Relaxed surfaces of Sn6Li7Pt2Ag9 (Pmm2)

Miller indices refer to the conventional cell with roughly a = 4.6 Å, b = 4.6 Å, c = 19.6 Å. A slab's termination, or an adsorbate's site, needn't be the most stable one. Unless it was free, the lattice is the bulk crystal's, which may come from another functional.

A (116) slab with H added as an adsorbate (36 Ag, 1 H, 28 Li, 8 Pt and 24 Sn atoms), relaxed in RPBE with the first 48 atoms held:
97
Lattice="6.6229 0 0 -0.0362 28.487 0 0 0 21.8974" pbc="T T F"
Sn 3.196 16.938 5.859
Sn 3.31 7.195 6.028
Sn 3.321 12.035 5.963
Li 4.783 19.272 6.04
Sn 3.316 2.374 6.074
Li 6.605 12.05 6.116
Ag 1.746 14.466 6.107
Ag 4.865 14.533 6.114
Li 0.101 16.897 6.069
Li 0.17 21.566 6.142
Sn 3.214 21.565 6.112
Li 0.009 7.198 6.192
Ag 1.723 9.618 6.192
Ag 4.901 9.618 6.186
Ag 4.97 23.755 6.206
Sn 3.331 26.049 6.218
Li 0.019 2.386 6.27
Ag 1.728 4.783 6.277
Ag 4.908 4.794 6.273
Li 0.007 26.068 6.324
Ag 4.904 0.002 6.388
Pt 1.833 19.266 6.371
Ag 1.709 28.481 6.36
Pt 1.743 23.808 6.531
Sn -0.012 19.273 8.323
Sn -0.006 14.423 8.422
Li 3.305 14.423 8.422
Ag 1.647 16.836 8.384
Ag 4.958 16.864 8.357
Li 3.299 19.209 8.385
Li 1.641 21.563 8.404
Ag 1.659 7.175 8.545
Ag 4.97 7.178 8.542
Sn 0 9.587 8.509
Li 3.311 9.59 8.505
Ag 1.653 12.016 8.455
Ag 4.964 11.992 8.478
Pt 4.952 21.506 8.46
Li 3.293 23.809 8.529
Ag 1.665 2.323 8.646
Ag 4.976 2.342 8.628
Sn 0.006 4.748 8.597
Li 3.317 4.76 8.585
Sn -0.018 23.777 8.56
Ag 1.635 26.094 8.616
Pt 4.946 26.051 8.657
Sn -0.024 28.38 8.701
Li 3.287 28.407 8.675
Li -0.013 21.424 10.598
Li -0.007 16.619 10.683
Sn 3.325 21.432 10.676
Li 0.003 11.807 10.78
Sn 3.31 16.638 10.798
Li 5.036 23.772 10.845
Li 0.072 2.097 10.864
Li 6.612 6.997 10.852
Sn 3.311 11.815 10.915
Ag 5.104 19.005 10.92
Ag 1.528 19.058 10.857
Pt 1.612 23.679 10.886
Sn 3.258 25.938 10.88
Li 0.035 26.018 10.946
Sn 3.317 6.965 11.001
Ag 1.569 9.371 11.025
Ag 5.047 9.387 11.041
Ag 1.556 14.212 10.975
Ag 5.057 14.203 10.969
Ag 4.94 28.281 10.962
Sn 3.271 2.11 11.072
Ag 5.071 4.538 11.087
Pt 1.664 28.222 11.095
Ag 1.555 4.567 11.173
Pt 5.204 2.081 12.948
Ag 1.453 21.416 12.918
Ag 5.119 21.445 12.914
Ag 1.532 16.668 13.049
Ag 5.078 16.64 13.056
Li 3.299 19.055 13.121
Li 3.344 23.671 13.12
Pt 4.824 25.948 13.097
Ag 1.496 6.815 13.236
Ag 1.528 11.774 13.166
Ag 5.098 11.773 13.164
Li 3.309 14.215 13.224
Sn 0.013 23.939 13.189
Ag 1.498 2.115 13.262
Ag 5.085 6.884 13.254
Li 3.293 9.324 13.298
Sn 6.535 28.198 13.331
Li 3.398 4.322 13.4
Li 1.896 26.137 13.399
Li 3.492 28.412 13.367
Sn 0.01 9.329 13.548
Sn 0.005 14.227 13.496
Sn -0.015 19.04 13.54
Sn 6.484 4.381 13.73
H 3.686 26.55 14.186

A (116) slab with H added as an adsorbate (36 Ag, 1 H, 28 Li, 8 Pt and 24 Sn atoms), relaxed in RPBE with the first 48 atoms held:
97
Lattice="6.6229 0 0 -0.0362 28.487 0 0 0 21.8974" pbc="T T F"
Sn 6.508 4.535 5.794
Li 3.377 4.496 6
Sn 0.007 9.414 5.971
Sn -0.006 14.249 6.044
Sn 6.493 28.402 5.995
Ag 1.558 2.248 6.073
Ag 1.562 6.924 6.126
Ag 5.027 7.004 6.111
Li 3.294 9.405 6.125
Sn 6.588 19.045 6.052
Li 3.414 28.481 6.129
Ag 1.585 11.826 6.196
Ag 5.031 11.828 6.201
Li 3.303 14.244 6.207
Pt 5.125 2.233 6.329
Ag 5.011 16.639 6.28
Ag 1.567 16.664 6.293
Li 3.293 19.032 6.29
Sn 0.004 23.802 6.252
Li 3.387 23.796 6.327
Li 1.483 26.169 6.257
Ag 1.574 21.393 6.356
Ag 5.021 21.425 6.411
Pt 5.135 26.035 6.479
Li 0.006 2.229 8.349
Sn 3.317 2.202 8.323
Ag 4.97 4.633 8.378
Ag 1.659 4.652 8.396
Li 0 7.069 8.439
Sn 3.311 7.057 8.427
Pt 1.629 28.361 8.367
Ag 4.94 28.403 8.409
Ag 1.653 9.488 8.482
Ag 4.964 9.485 8.479
Li -0.006 11.9 8.52
Sn 3.305 11.896 8.516
Ag 1.647 14.301 8.546
Li -0.024 26.119 8.496
Sn 3.287 26.087 8.464
Ag 4.958 14.325 8.569
Li -0.012 16.733 8.602
Sn 3.299 16.733 8.602
Ag 4.952 19.146 8.64
Li -0.018 21.518 8.639
Pt 1.635 23.816 8.564
Li 4.946 23.873 8.62
Ag 1.641 19.174 8.668
Sn 3.293 21.582 8.701
Li 3.293 0.025 10.593
Li 3.33 4.842 10.693
Sn 0.025 28.449 10.66
Sn -0.001 4.817 10.798
Li 3.306 9.656 10.802
Li 3.292 14.509 10.835
Li 3.354 23.884 10.752
Sn 6.567 23.924 10.818
Pt 4.855 26.186 10.81
Ag 4.852 2.417 10.931
Ag 1.793 2.455 10.917
Sn 0.013 9.655 10.925
Li 1.611 21.688 10.927
Ag 1.789 26.178 10.898
Ag 1.755 7.248 10.976
Ag 4.877 7.262 10.988
Ag 4.865 12.086 11.032
Sn 0.014 14.479 11.006
Li 3.337 19.302 11.048
Sn 6.524 19.355 11.028
Pt 4.928 21.596 11.005
Ag 1.743 12.089 11.056
Ag 1.699 16.987 11.055
Ag 4.937 16.926 11.152
Pt 1.814 23.793 12.784
Ag 4.809 28.483 12.885
Ag 1.784 0.027 12.989
Ag 1.79 4.792 13.053
Ag 4.861 4.806 13.078
Ag 4.843 23.763 13.103
Li 0.004 26.059 13.051
Li 0.016 2.4 13.161
Li 0.014 7.224 13.239
Ag 1.778 9.669 13.188
Ag 4.848 9.664 13.176
Ag 1.836 14.579 13.236
Ag 4.783 14.62 13.208
Pt 1.482 19.255 13.209
Sn 3.191 21.471 13.245
Li -0.014 12.131 13.303
Li 0.172 21.685 13.329
Li 0.093 16.886 13.401
Sn 3.299 26.068 13.368
Sn 3.333 2.376 13.531
Sn 3.31 7.221 13.516
Sn 3.317 12.104 13.563
Sn 3.197 17.139 13.561
Li 5.132 19.363 13.616
H 0.381 19.87 14.298

A (116) slab with H added as an adsorbate (36 Ag, 1 H, 28 Li, 8 Pt and 24 Sn atoms), relaxed in RPBE with the first 48 atoms held:
97
Lattice="6.6229 0 0 -0.0362 28.487 0 0 0 21.8974" pbc="T T F"
Sn 6.508 4.535 5.794
Li 3.377 4.496 6
Sn 0.007 9.414 5.971
Sn -0.006 14.249 6.044
Sn 6.493 28.402 5.995
Ag 1.558 2.248 6.073
Ag 1.562 6.924 6.126
Ag 5.027 7.004 6.111
Li 3.294 9.405 6.125
Sn 6.588 19.045 6.052
Li 3.414 28.481 6.129
Ag 1.585 11.826 6.196
Ag 5.031 11.828 6.201
Li 3.303 14.244 6.207
Pt 5.125 2.233 6.329
Ag 5.011 16.639 6.28
Ag 1.567 16.664 6.293
Li 3.293 19.032 6.29
Sn 0.004 23.802 6.252
Li 3.387 23.796 6.327
Li 1.483 26.169 6.257
Ag 1.574 21.393 6.356
Ag 5.021 21.425 6.411
Pt 5.135 26.035 6.479
Li 0.006 2.229 8.349
Sn 3.317 2.202 8.323
Ag 4.97 4.633 8.378
Ag 1.659 4.652 8.396
Li 0 7.069 8.439
Sn 3.311 7.057 8.427
Pt 1.629 28.361 8.367
Ag 4.94 28.403 8.409
Ag 1.653 9.488 8.482
Ag 4.964 9.485 8.479
Li -0.006 11.9 8.52
Sn 3.305 11.896 8.516
Ag 1.647 14.301 8.546
Li -0.024 26.119 8.496
Sn 3.287 26.087 8.464
Ag 4.958 14.325 8.569
Li -0.012 16.733 8.602
Sn 3.299 16.733 8.602
Ag 4.952 19.146 8.64
Li -0.018 21.518 8.639
Pt 1.635 23.816 8.564
Li 4.946 23.873 8.62
Ag 1.641 19.174 8.668
Sn 3.293 21.582 8.701
Li 3.246 28.479 10.57
Li 3.334 4.814 10.694
Sn 0.049 28.43 10.671
Sn -0.003 4.785 10.791
Li 3.305 9.633 10.795
Li 3.346 19.31 10.834
Sn 6.518 23.914 10.791
Pt 4.882 26.179 10.764
Ag 1.797 2.424 10.905
Ag 4.853 2.382 10.921
Sn 0.015 9.627 10.924
Li 3.301 14.469 10.862
Li 1.591 21.656 10.93
Li 3.41 23.86 10.921
Ag 1.78 26.1 10.91
Ag 1.757 7.214 10.986
Ag 4.876 7.231 10.994
Ag 4.872 12.053 11.025
Sn -0.009 14.463 11.009
Ag 1.728 16.906 11.043
Pt 4.966 21.587 10.998
Ag 1.731 12.063 11.061
Sn 6.572 19.327 11.1
Ag 4.901 16.932 11.199
Pt 1.926 19.365 12.939
Ag 4.778 28.459 12.861
Ag 1.782 4.751 13.046
Pt 1.54 23.897 12.968
Ag 1.819 28.424 12.978
Li 0.029 2.336 13.144
Ag 4.873 4.759 13.076
Li 6.578 26.148 13.076
Li 0.013 7.185 13.242
Ag 1.79 9.63 13.18
Ag 4.838 9.626 13.171
Ag 4.807 14.605 13.245
Sn 3.217 21.73 13.204
Li 6.598 12.089 13.305
Ag 1.785 14.535 13.255
Li 0.133 17.014 13.335
Li 4.688 19.376 13.264
Li 0.243 21.527 13.324
Sn 3.411 25.911 13.272
Sn 3.323 2.343 13.524
Sn 3.312 7.176 13.526
Sn 3.322 12.082 13.549
Ag 5.211 23.694 13.51
Sn 3.173 17.027 13.628
H 0.436 23.47 14.192

A (116) slab (36 Ag, 28 Li, 8 Pt and 24 Sn atoms), relaxed in RPBE with the first 48 atoms held:
96
Lattice="6.6229 0 0 -0.0362 28.487 0 0 0 21.8974" pbc="T T F"
Sn 3.196 16.938 5.859
Sn 3.31 7.195 6.028
Sn 3.321 12.035 5.963
Li 4.783 19.272 6.04
Sn 3.316 2.374 6.074
Li 6.605 12.05 6.116
Ag 1.746 14.466 6.107
Ag 4.865 14.533 6.114
Li 0.101 16.897 6.069
Li 0.17 21.566 6.142
Sn 3.214 21.565 6.112
Li 0.009 7.198 6.192
Ag 1.723 9.618 6.192
Ag 4.901 9.618 6.186
Ag 4.97 23.755 6.206
Sn 3.331 26.049 6.218
Li 0.019 2.386 6.27
Ag 1.728 4.783 6.277
Ag 4.908 4.794 6.273
Li 0.007 26.068 6.324
Ag 4.904 0.002 6.388
Pt 1.833 19.266 6.371
Ag 1.709 28.481 6.36
Pt 1.743 23.808 6.531
Sn -0.012 19.273 8.323
Sn -0.006 14.423 8.422
Li 3.305 14.423 8.422
Ag 1.647 16.836 8.384
Ag 4.958 16.864 8.357
Li 3.299 19.209 8.385
Li 1.641 21.563 8.404
Ag 1.659 7.175 8.545
Ag 4.97 7.178 8.542
Sn 0 9.587 8.509
Li 3.311 9.59 8.505
Ag 1.653 12.016 8.455
Ag 4.964 11.992 8.478
Pt 4.952 21.506 8.46
Li 3.293 23.809 8.529
Ag 1.665 2.323 8.646
Ag 4.976 2.342 8.628
Sn 0.006 4.748 8.597
Li 3.317 4.76 8.585
Sn -0.018 23.777 8.56
Ag 1.635 26.094 8.616
Pt 4.946 26.051 8.657
Sn -0.024 28.38 8.701
Li 3.287 28.407 8.675
Li -0.012 21.453 10.636
Li -0.005 16.63 10.679
Sn 3.308 21.484 10.667
Li 0.004 11.813 10.786
Sn 3.307 16.646 10.792
Li 5.052 23.82 10.835
Li 0.017 26.035 10.786
Li 0.05 2.138 10.883
Li 6.611 7.008 10.851
Sn 3.311 11.817 10.907
Ag 5.104 19.018 10.919
Ag 1.531 19.074 10.851
Sn 3.261 26 10.923
Sn 3.312 6.979 11.001
Ag 1.564 9.38 11.026
Ag 5.048 9.395 11.043
Ag 1.559 14.218 10.965
Ag 5.055 14.207 10.957
Pt 1.577 23.733 10.953
Ag 4.984 28.326 10.987
Sn 3.25 2.126 11.062
Ag 5.058 4.565 11.084
Ag 1.546 4.587 11.178
Pt 1.591 28.25 11.199
Ag 5.055 21.356 12.929
Pt 5.145 25.957 12.876
Pt 5.142 2.157 12.97
Ag 1.531 16.643 13.045
Ag 5.076 16.621 13.046
Ag 1.537 21.346 12.956
Li 3.293 18.989 13.13
Li 3.399 23.736 13.077
Li 1.434 26.091 13.089
Ag 1.497 6.852 13.238
Ag 1.541 11.785 13.166
Ag 5.083 11.785 13.162
Li 3.307 14.213 13.217
Ag 1.48 2.166 13.264
Ag 5.078 6.929 13.254
Li 3.289 9.35 13.301
Sn -0.017 23.738 13.255
Li 3.421 28.409 13.264
Li 3.38 4.381 13.405
Sn 0.004 14.219 13.489
Sn 6.45 28.314 13.461
Sn 0.011 9.359 13.556
Sn -0.006 19.013 13.551
Sn 6.473 4.438 13.726

A (116) slab with S added as an adsorbate (36 Ag, 28 Li, 8 Pt, 1 S and 24 Sn atoms), relaxed in RPBE with the first 48 atoms held:
97
Lattice="6.6229 0 0 -0.0362 28.487 0 0 0 21.8974" pbc="T T F"
Sn 3.196 16.938 5.859
Sn 3.31 7.195 6.028
Sn 3.321 12.035 5.963
Li 4.783 19.272 6.04
Sn 3.316 2.374 6.074
Li 6.605 12.05 6.116
Ag 1.746 14.466 6.107
Ag 4.865 14.533 6.114
Li 0.101 16.897 6.069
Li 0.17 21.566 6.142
Sn 3.214 21.565 6.112
Li 0.009 7.198 6.192
Ag 1.723 9.618 6.192
Ag 4.901 9.618 6.186
Ag 4.97 23.755 6.206
Sn 3.331 26.049 6.218
Li 0.019 2.386 6.27
Ag 1.728 4.783 6.277
Ag 4.908 4.794 6.273
Li 0.007 26.068 6.324
Ag 4.904 0.002 6.388
Pt 1.833 19.266 6.371
Ag 1.709 28.481 6.36
Pt 1.743 23.808 6.531
Sn -0.012 19.273 8.323
Sn -0.006 14.423 8.422
Li 3.305 14.423 8.422
Ag 1.647 16.836 8.384
Ag 4.958 16.864 8.357
Li 3.299 19.209 8.385
Li 1.641 21.563 8.404
Ag 1.659 7.175 8.545
Ag 4.97 7.178 8.542
Sn 0 9.587 8.509
Li 3.311 9.59 8.505
Ag 1.653 12.016 8.455
Ag 4.964 11.992 8.478
Pt 4.952 21.506 8.46
Li 3.293 23.809 8.529
Ag 1.665 2.323 8.646
Ag 4.976 2.342 8.628
Sn 0.006 4.748 8.597
Li 3.317 4.76 8.585
Sn -0.018 23.777 8.56
Ag 1.635 26.094 8.616
Pt 4.946 26.051 8.657
Sn -0.024 28.38 8.701
Li 3.287 28.407 8.675
Li -0.009 21.453 10.629
Li -0.006 16.62 10.679
Sn 3.343 21.404 10.665
Li -0.001 11.822 10.783
Sn 3.31 16.647 10.801
Pt 1.717 23.664 10.774
Li 0.05 2.134 10.873
Li -0.008 7.021 10.855
Sn 3.316 11.828 10.919
Ag 5.115 19.005 10.911
Ag 1.523 19.065 10.864
Li 4.918 23.816 10.866
Li 0.091 26.043 10.928
Pt 1.698 28.327 10.927
Sn 3.309 6.984 11.005
Ag 1.571 9.398 11.021
Ag 5.042 9.398 11.046
Ag 1.562 14.22 10.975
Ag 5.052 14.216 10.967
Sn 3.226 25.993 10.993
Ag 4.887 28.282 10.985
Sn 3.295 2.166 11.072
Ag 5.069 4.574 11.078
Ag 1.544 4.59 11.195
Ag 5.083 21.499 12.917
Pt 5.194 2.043 12.958
Ag 1.518 16.702 13.05
Ag 1.562 21.4 12.958
Sn 0.143 23.873 13.02
Ag 5.091 16.66 13.053
Li 3.323 19.053 13.123
Pt 5.114 25.938 13.122
Ag 1.527 11.786 13.171
Ag 5.102 11.787 13.175
Li 3.309 14.239 13.225
Sn 0.026 28.208 13.192
Ag 1.527 2.152 13.272
Ag 1.487 6.814 13.252
Ag 5.088 6.887 13.254
Li 3.29 9.33 13.307
Li 3.402 4.35 13.409
Sn 0.011 9.336 13.546
Sn 0.008 14.246 13.491
Sn 6.592 19.093 13.538
Li 3.154 24.053 13.456
Li 3.268 28.119 13.488
Sn 6.449 4.359 13.734
S 3.316 26.075 14.734
Li 1 26.01 14.783

A (116) slab with S added as an adsorbate (36 Ag, 28 Li, 8 Pt, 1 S and 24 Sn atoms), relaxed in RPBE with the first 48 atoms held:
97
Lattice="6.6229 0 0 -0.0362 28.487 0 0 0 21.8974" pbc="T T F"
Sn 6.508 4.535 5.794
Li 3.377 4.496 6
Sn 0.007 9.414 5.971
Sn -0.006 14.249 6.044
Sn 6.493 28.402 5.995
Ag 1.558 2.248 6.073
Ag 1.562 6.924 6.126
Ag 5.027 7.004 6.111
Li 3.294 9.405 6.125
Sn 6.588 19.045 6.052
Li 3.414 28.481 6.129
Ag 1.585 11.826 6.196
Ag 5.031 11.828 6.201
Li 3.303 14.244 6.207
Pt 5.125 2.233 6.329
Ag 5.011 16.639 6.28
Ag 1.567 16.664 6.293
Li 3.293 19.032 6.29
Sn 0.004 23.802 6.252
Li 3.387 23.796 6.327
Li 1.483 26.169 6.257
Ag 1.574 21.393 6.356
Ag 5.021 21.425 6.411
Pt 5.135 26.035 6.479
Li 0.006 2.229 8.349
Sn 3.317 2.202 8.323
Ag 4.97 4.633 8.378
Ag 1.659 4.652 8.396
Li 0 7.069 8.439
Sn 3.311 7.057 8.427
Pt 1.629 28.361 8.367
Ag 4.94 28.403 8.409
Ag 1.653 9.488 8.482
Ag 4.964 9.485 8.479
Li -0.006 11.9 8.52
Sn 3.305 11.896 8.516
Ag 1.647 14.301 8.546
Li -0.024 26.119 8.496
Sn 3.287 26.087 8.464
Ag 4.958 14.325 8.569
Li -0.012 16.733 8.602
Sn 3.299 16.733 8.602
Ag 4.952 19.146 8.64
Li -0.018 21.518 8.639
Pt 1.635 23.816 8.564
Li 4.946 23.873 8.62
Ag 1.641 19.174 8.668
Sn 3.293 21.582 8.701
Li 3.281 0.017 10.58
Li 3.328 4.795 10.695
Sn 0.038 28.426 10.681
Sn -0.003 4.77 10.805
Li 3.308 9.578 10.788
Li 3.295 14.469 10.838
Li 3.375 23.841 10.85
Sn 6.542 23.971 10.763
Pt 4.84 26.195 10.786
Ag 1.789 2.417 10.911
Ag 4.854 2.375 10.941
Sn 0.008 9.597 10.926
Pt 5.025 21.616 10.862
Ag 1.807 26.158 10.913
Ag 1.75 7.185 10.986
Ag 4.878 7.196 10.99
Ag 4.852 12.008 11.049
Sn 0.021 14.377 10.974
Ag 1.611 16.911 11.049
Li 3.426 19.265 11.044
Li 1.485 21.65 10.99
Ag 1.758 12.009 11.051
Ag 5.042 16.851 11.06
Sn 6.544 19.331 11.18
Pt 1.627 23.741 12.824
Ag 4.769 28.403 12.879
Ag 1.815 28.381 13.001
Ag 1.788 4.728 13.067
Ag 4.857 4.728 13.089
Sn 3.31 21.594 13.085
Li -0.005 26.074 13.069
Li 0.033 2.294 13.165
Li 0.007 7.17 13.244
Ag 1.795 9.62 13.175
Ag 4.83 9.623 13.17
Ag 1.798 14.572 13.21
Ag 4.828 14.56 13.191
Pt 1.832 19.323 13.205
Li -0.005 12.067 13.302
Ag 5.247 23.639 13.314
Sn 3.382 25.825 13.322
Sn 3.299 17.042 13.386
Sn 3.316 2.304 13.53
Sn 3.315 7.165 13.52
Sn 3.302 12.09 13.58
Li 6.569 17.232 13.658
Li 0.157 21.397 13.778
Li 4.382 19.406 14.633
S 0.058 19.279 14.853

A (116) slab with S added as an adsorbate (36 Ag, 28 Li, 8 Pt, 1 S and 24 Sn atoms), relaxed in RPBE with the first 48 atoms held:
97
Lattice="6.6229 0 0 -0.0362 28.487 0 0 0 21.8974" pbc="T T F"
Sn 6.508 4.535 5.794
Li 3.377 4.496 6
Sn 0.007 9.414 5.971
Sn -0.006 14.249 6.044
Sn 6.493 28.402 5.995
Ag 1.558 2.248 6.073
Ag 1.562 6.924 6.126
Ag 5.027 7.004 6.111
Li 3.294 9.405 6.125
Sn 6.588 19.045 6.052
Li 3.414 28.481 6.129
Ag 1.585 11.826 6.196
Ag 5.031 11.828 6.201
Li 3.303 14.244 6.207
Pt 5.125 2.233 6.329
Ag 5.011 16.639 6.28
Ag 1.567 16.664 6.293
Li 3.293 19.032 6.29
Sn 0.004 23.802 6.252
Li 3.387 23.796 6.327
Li 1.483 26.169 6.257
Ag 1.574 21.393 6.356
Ag 5.021 21.425 6.411
Pt 5.135 26.035 6.479
Li 0.006 2.229 8.349
Sn 3.317 2.202 8.323
Ag 4.97 4.633 8.378
Ag 1.659 4.652 8.396
Li 0 7.069 8.439
Sn 3.311 7.057 8.427
Pt 1.629 28.361 8.367
Ag 4.94 28.403 8.409
Ag 1.653 9.488 8.482
Ag 4.964 9.485 8.479
Li -0.006 11.9 8.52
Sn 3.305 11.896 8.516
Ag 1.647 14.301 8.546
Li -0.024 26.119 8.496
Sn 3.287 26.087 8.464
Ag 4.958 14.325 8.569
Li -0.012 16.733 8.602
Sn 3.299 16.733 8.602
Ag 4.952 19.146 8.64
Li -0.018 21.518 8.639
Pt 1.635 23.816 8.564
Li 4.946 23.873 8.62
Ag 1.641 19.174 8.668
Sn 3.293 21.582 8.701
Li 3.274 0.016 10.575
Li 3.337 4.784 10.696
Pt 4.855 26.225 10.743
Sn 0.062 28.426 10.689
Sn -0.006 4.758 10.806
Li 3.315 9.572 10.793
Sn 6.48 23.943 10.849
Ag 1.793 2.417 10.894
Ag 4.863 2.353 10.937
Sn 0.009 9.569 10.929
Li 3.291 14.389 10.868
Li 3.458 19.247 10.922
Pt 5.017 21.583 10.861
Li 3.404 23.824 10.859
Ag 1.811 26.125 10.913
Ag 1.761 7.171 10.995
Ag 4.875 7.182 10.992
Ag 4.873 11.988 11.031
Sn 0.02 14.365 11.002
Li 1.422 21.609 11.03
Ag 1.747 11.977 11.057
Ag 4.937 16.791 11.087
Ag 1.695 16.852 11.051
Sn 6.467 19.255 11.141
Pt 1.69 23.796 12.825
Pt 1.906 19.247 12.903
Ag 4.784 28.394 12.872
Sn 3.298 21.586 13.048
Li 0.007 26.078 13.04
Ag 1.864 28.315 12.999
Ag 1.786 4.712 13.063
Ag 4.865 4.707 13.095
Li 0.053 2.266 13.151
Li 0.01 7.147 13.245
Ag 1.797 9.602 13.181
Ag 4.842 9.597 13.183
Ag 4.843 14.553 13.246
Li -0.012 12.061 13.308
Ag 1.796 14.552 13.266
Sn 3.54 25.758 13.267
Li 0.07 17.062 13.351
Sn 3.311 2.287 13.507
Sn 3.32 7.144 13.532
Sn 3.309 17.02 13.525
Sn 3.321 12.067 13.558
Ag 5.511 23.604 13.63
Li 0.069 21.077 13.682
Li 3.625 19.524 15.052
S 4.813 21.52 15.113

A (116) slab (36 Ag, 28 Li, 8 Pt and 24 Sn atoms), relaxed in RPBE with the first 48 atoms held:
96
Lattice="6.6229 0 0 -0.0362 28.487 0 0 0 21.8974" pbc="T T F"
Sn 3.196 16.938 5.859
Sn 3.31 7.195 6.028
Sn 3.321 12.035 5.963
Li 4.783 19.272 6.04
Sn 3.316 2.374 6.074
Li 6.605 12.05 6.116
Ag 1.746 14.466 6.107
Ag 4.865 14.533 6.114
Li 0.101 16.897 6.069
Li 0.17 21.566 6.142
Sn 3.214 21.565 6.112
Li 0.009 7.198 6.192
Ag 1.723 9.618 6.192
Ag 4.901 9.618 6.186
Ag 4.97 23.755 6.206
Sn 3.331 26.049 6.218
Li 0.019 2.386 6.27
Ag 1.728 4.783 6.277
Ag 4.908 4.794 6.273
Li 0.007 26.068 6.324
Ag 4.904 0.002 6.388
Pt 1.833 19.266 6.371
Ag 1.709 28.481 6.36
Pt 1.743 23.808 6.531
Sn -0.012 19.273 8.323
Sn -0.006 14.423 8.422
Li 3.305 14.423 8.422
Ag 1.647 16.836 8.384
Ag 4.958 16.864 8.357
Li 3.299 19.209 8.385
Li 1.641 21.563 8.404
Ag 1.659 7.175 8.545
Ag 4.97 7.178 8.542
Sn 0 9.587 8.509
Li 3.311 9.59 8.505
Ag 1.653 12.016 8.455
Ag 4.964 11.992 8.478
Pt 4.952 21.506 8.46
Li 3.293 23.809 8.529
Ag 1.665 2.323 8.646
Ag 4.976 2.342 8.628
Sn 0.006 4.748 8.597
Li 3.317 4.76 8.585
Sn -0.018 23.777 8.56
Ag 1.635 26.094 8.616
Pt 4.946 26.051 8.657
Sn -0.024 28.38 8.701
Li 3.287 28.407 8.675
Li -0.023 21.449 10.635
Li -0.006 16.64 10.679
Sn 3.339 21.477 10.677
Li 0.001 11.828 10.783
Sn 3.306 16.658 10.795
Li 0.033 2.159 10.882
Li -0.001 7.023 10.854
Sn 3.316 11.831 10.911
Ag 5.106 19.028 10.915
Ag 1.532 19.086 10.863
Pt 1.594 23.674 10.852
Li 5.049 23.872 10.888
Li 0.145 26.058 10.896
Sn 3.309 6.988 11.007
Ag 1.568 9.399 11.02
Ag 5.047 9.401 11.043
Ag 1.558 14.233 10.969
Ag 5.053 14.224 10.96
Sn 3.146 26.014 10.973
Ag 4.969 28.283 10.993
Pt 1.618 28.361 11.03
Sn 3.306 2.157 11.061
Ag 5.073 4.588 11.089
Ag 1.553 4.586 11.189
Pt 5.093 25.95 12.846
Ag 1.537 21.387 12.946
Ag 5.102 21.503 12.938
Pt 5.183 2.065 12.982
Ag 5.081 16.661 13.047
Ag 1.527 16.693 13.051
Li 3.318 19.062 13.122
Li 3.292 23.88 13.12
Ag 1.517 2.16 13.247
Ag 1.535 11.798 13.165
Ag 5.093 11.793 13.165
Li 3.309 14.237 13.215
Sn 0.172 23.889 13.219
Li 3.355 28.268 13.232
Ag 1.495 6.829 13.253
Ag 5.093 6.902 13.252
Li 3.292 9.343 13.298
Sn 0.006 28.223 13.347
Li 3.404 4.349 13.405
Sn 0.014 9.352 13.547
Sn 0.001 14.246 13.49
Sn -0.024 19.074 13.542
Sn 6.464 4.386 13.734
Li 6.314 25.96 15.077

A (103) slab (27 Ag, 21 Li, 6 Pt and 18 Sn atoms), relaxed in RPBE with the first 24 atoms held:
72
Lattice="4.6873 0 0 0 24.7744 0 0 0 25.2142" pbc="T T F"
Ag 0 2.679 11.055
Ag 2.344 6.927 11.138
Ag 2.344 23.36 11.08
Ag 0 11.163 11.211
Ag 2.344 15.376 11.268
Li 0 19.481 11.252
Sn 0 24.661 11.974
Sn 2.344 4.138 12.059
Sn 0 8.372 12.131
Sn 2.344 20.699 12.089
Sn 2.344 12.604 12.201
Sn 0 16.85 12.282
Ag 2.344 1.375 12.998
Pt 0 21.985 12.974
Ag 0 5.605 13.068
Ag 2.344 9.81 13.119
Pt 2.344 18.09 13.134
Ag 0 14.082 13.218
Li 2.344 23.366 13.923
Li 0 2.827 13.996
Li 0 19.41 14.042
Li 2.344 7.051 14.062
Li 0 11.278 14.129
Li 2.344 15.451 14.159
Li 0 22.147 7.427
Ag 2.344 1.174 7.486
Ag 0 5.302 7.629
Ag 2.344 9.586 7.68
Ag 0 13.853 7.759
Ag 2.344 18.066 7.765
Sn 0 2.484 8.181
Sn 2.344 6.804 8.193
Sn 0 11.051 8.253
Sn 2.344 15.298 8.347
Sn 2.344 23.288 8.332
Sn 0 19.53 8.435
Ag 2.344 4.015 9.035
Ag 0 8.246 9.123
Pt 0 24.616 9.075
Ag 2.344 12.465 9.154
Ag 0 16.743 9.288
Pt 2.344 20.694 9.258
Li 2.344 1.258 10.176
Li 0 22.05 10.233
Li 0 5.498 10.295
Li 2.344 9.725 10.355
Li 0 13.93 10.428
Li 2.344 18.071 10.434
Ag 0 0.048 14.83
Ag 2.344 4.311 14.909
Ag 2.344 20.743 14.913
Ag 0 8.532 14.99
Ag 2.344 12.778 15.075
Li 0 16.787 15.116
Sn 0 22.071 15.995
Sn 2.344 1.498 16.068
Sn 2.344 18.086 16.097
Sn 0 5.741 16.178
Sn 2.344 9.969 16.224
Sn 0 14.184 16.409
Pt 0 19.385 16.552
Pt 2.344 15.483 16.669
Ag 2.344 23.498 16.729
Ag 0 2.958 16.757
Ag 2.344 7.191 16.863
Ag 0 11.416 16.939
Li 0 0.136 17.534
Li 2.344 4.381 17.619
Li 2.344 20.628 17.605
Li 0 8.594 17.707
Li 0 16.889 17.723
Li 2.344 12.932 17.804
